Relaxed structures from a DFT study of CHCHCHC adsorbed on Ru(0001)

They can include metastable forms and reference structures, such as a clean host or a free molecule. Learned potentials proposed many of the starting structures, and made any amorphous part.

A slab (C4H3Ru64), relaxed in rev-vdW-DF2 with the first 32 atoms held:
71
Lattice="10.8425 0 0 -5.4212 9.3898 0 0 0 22.5" pbc="T T F"
Ru 0 1.565 6
Ru 2.711 1.565 6
Ru 5.421 1.565 6
Ru 8.132 1.565 6
Ru -1.355 3.912 6
Ru 1.355 3.912 6
Ru 4.066 3.912 6
Ru 6.777 3.912 6
Ru -2.711 6.26 6
Ru 0 6.26 6
Ru 2.711 6.26 6
Ru 5.421 6.26 6
Ru -4.066 8.607 6
Ru -1.355 8.607 6
Ru 1.355 8.607 6
Ru 4.066 8.607 6
Ru 1.355 0.783 8.138
Ru 4.066 0.783 8.138
Ru 6.777 0.783 8.138
Ru 9.487 0.783 8.138
Ru 0 3.13 8.138
Ru 2.711 3.13 8.138
Ru 5.421 3.13 8.138
Ru 8.132 3.13 8.138
Ru -1.355 5.477 8.138
Ru 1.355 5.477 8.138
Ru 4.066 5.477 8.138
Ru 6.777 5.477 8.138
Ru -2.711 7.825 8.138
Ru 0 7.825 8.138
Ru 2.711 7.825 8.138
Ru 5.421 7.825 8.138
Ru -1.338 3.911 10.242
Ru -2.693 6.246 10.246
Ru 0.024 6.26 10.248
Ru 0.001 1.569 10.278
Ru 2.714 1.563 10.267
Ru 5.424 1.559 10.273
Ru 8.14 1.552 10.269
Ru 1.352 3.91 10.274
Ru 4.069 3.912 10.27
Ru 6.77 3.908 10.272
Ru 2.728 6.258 10.275
Ru 5.43 6.256 10.273
Ru -4.054 8.6 10.285
Ru -1.354 8.601 10.281
Ru 1.36 8.611 10.272
Ru 4.073 8.595 10.272
Ru 9.492 0.735 12.328
Ru 1.344 0.807 12.332
Ru 4.059 0.783 12.329
Ru 6.773 0.779 12.328
Ru 2.691 3.13 12.335
Ru 5.387 3.109 12.328
Ru 1.387 5.502 12.327
Ru 4.069 5.472 12.331
Ru 0.033 7.84 12.328
Ru 2.707 7.821 12.327
Ru 5.398 7.843 12.328
Ru 0.034 3.087 12.43
Ru 8.068 3.098 12.358
Ru -1.315 5.55 12.417
Ru 6.737 5.452 12.414
Ru -2.717 7.838 12.375
C -1.329 3.91 13.62
C -2.669 6.173 13.846
H -2.79 7.198 14.338
C 8.377 3.823 14.484
C 7.617 5.066 14.572
H 8.225 3.022 15.213
H 6.871 5.2 15.362

A slab (C4H3Ru64), relaxed in rev-vdW-DF2 with the first 32 atoms held:
71
Lattice="10.8425 0 0 -5.4212 9.3898 0 0 0 22.5" pbc="T T F"
Ru 0 1.565 6
Ru 2.711 1.565 6
Ru 5.421 1.565 6
Ru 8.132 1.565 6
Ru -1.355 3.912 6
Ru 1.355 3.912 6
Ru 4.066 3.912 6
Ru 6.777 3.912 6
Ru -2.711 6.26 6
Ru 0 6.26 6
Ru 2.711 6.26 6
Ru 5.421 6.26 6
Ru -4.066 8.607 6
Ru -1.355 8.607 6
Ru 1.355 8.607 6
Ru 4.066 8.607 6
Ru 1.355 0.783 8.138
Ru 4.066 0.783 8.138
Ru 6.777 0.783 8.138
Ru 9.487 0.783 8.138
Ru 0 3.13 8.138
Ru 2.711 3.13 8.138
Ru 5.421 3.13 8.138
Ru 8.132 3.13 8.138
Ru -1.355 5.477 8.138
Ru 1.355 5.477 8.138
Ru 4.066 5.477 8.138
Ru 6.777 5.477 8.138
Ru -2.711 7.825 8.138
Ru 0 7.825 8.138
Ru 2.711 7.825 8.138
Ru 5.421 7.825 8.138
Ru 5.429 1.546 10.233
Ru 4.056 3.923 10.249
Ru 5.421 6.266 10.24
Ru 0.007 1.565 10.27
Ru 2.736 1.55 10.278
Ru 8.141 1.554 10.267
Ru -1.34 3.907 10.255
Ru 1.353 3.908 10.274
Ru 6.795 3.924 10.264
Ru 0.009 6.242 10.29
Ru -2.714 6.257 10.281
Ru 2.714 6.254 10.27
Ru -4.059 8.599 10.271
Ru -1.348 8.613 10.284
Ru 1.345 8.6 10.275
Ru 4.074 8.604 10.276
Ru 1.393 0.782 12.337
Ru 9.49 0.767 12.334
Ru 0.019 3.105 12.33
Ru 2.676 3.145 12.324
Ru 5.411 3.177 12.292
Ru -1.336 5.473 12.335
Ru 1.386 5.471 12.336
Ru 4.066 5.484 12.324
Ru 0.001 7.773 12.334
Ru 2.707 7.821 12.336
Ru 5.437 7.815 12.331
Ru -2.697 7.858 12.345
Ru 6.869 0.73 12.392
Ru 8.131 3.132 12.415
Ru 6.801 5.475 12.412
Ru 4.042 0.768 12.452
C 5.514 1.569 13.61
C 7.645 4.524 14.043
C 5.823 2.752 14.363
C 7.247 3.222 14.485
H -2.365 4.99 14.61
H 5.097 3.163 15.079
H 7.872 2.711 15.234

A slab (C4H3Ru64), relaxed in rev-vdW-DF2 with the first 32 atoms held:
71
Lattice="10.8425 0 0 -5.4212 9.3898 0 0 0 22.5" pbc="T T F"
Ru 0 1.565 6
Ru 2.711 1.565 6
Ru 5.421 1.565 6
Ru 8.132 1.565 6
Ru -1.355 3.912 6
Ru 1.355 3.912 6
Ru 4.066 3.912 6
Ru 6.777 3.912 6
Ru -2.711 6.26 6
Ru 0 6.26 6
Ru 2.711 6.26 6
Ru 5.421 6.26 6
Ru -4.066 8.607 6
Ru -1.355 8.607 6
Ru 1.355 8.607 6
Ru 4.066 8.607 6
Ru 1.355 0.783 8.138
Ru 4.066 0.783 8.138
Ru 6.777 0.783 8.138
Ru 9.487 0.783 8.138
Ru 0 3.13 8.138
Ru 2.711 3.13 8.138
Ru 5.421 3.13 8.138
Ru 8.132 3.13 8.138
Ru -1.355 5.477 8.138
Ru 1.355 5.477 8.138
Ru 4.066 5.477 8.138
Ru 6.777 5.477 8.138
Ru -2.711 7.825 8.138
Ru 0 7.825 8.138
Ru 2.711 7.825 8.138
Ru 5.421 7.825 8.138
Ru 0.021 1.573 10.243
Ru 2.726 1.558 10.238
Ru 8.128 1.567 10.237
Ru 5.419 6.236 10.248
Ru 5.421 1.557 10.283
Ru -1.351 3.897 10.271
Ru 1.36 3.908 10.276
Ru 4.071 3.901 10.28
Ru 6.785 3.91 10.275
Ru 2.713 6.248 10.257
Ru -2.713 6.255 10.268
Ru 0.012 6.255 10.265
Ru -4.065 8.608 10.275
Ru -1.352 8.609 10.278
Ru 1.37 8.596 10.273
Ru 4.066 8.609 10.258
Ru 4.03 0.774 12.328
Ru 2.7 3.108 12.33
Ru 5.418 3.127 12.328
Ru -0.007 3.161 12.336
Ru 8.14 3.162 12.331
Ru 4.054 5.431 12.319
Ru -1.361 5.473 12.324
Ru 1.351 5.482 12.332
Ru 6.77 5.472 12.324
Ru -2.671 7.805 12.335
Ru -0.031 7.795 12.329
Ru 1.332 0.761 12.425
Ru 6.77 0.778 12.359
Ru 2.709 7.799 12.423
Ru 5.425 7.773 12.37
Ru 9.446 0.84 12.464
C 0.017 0.016 13.709
C 2.805 9.384 13.9
H 7.274 0.392 14.375
C 4.927 8.348 14.513
C 3.466 8.318 14.592
H 5.533 7.778 15.225
H 2.972 7.728 15.371
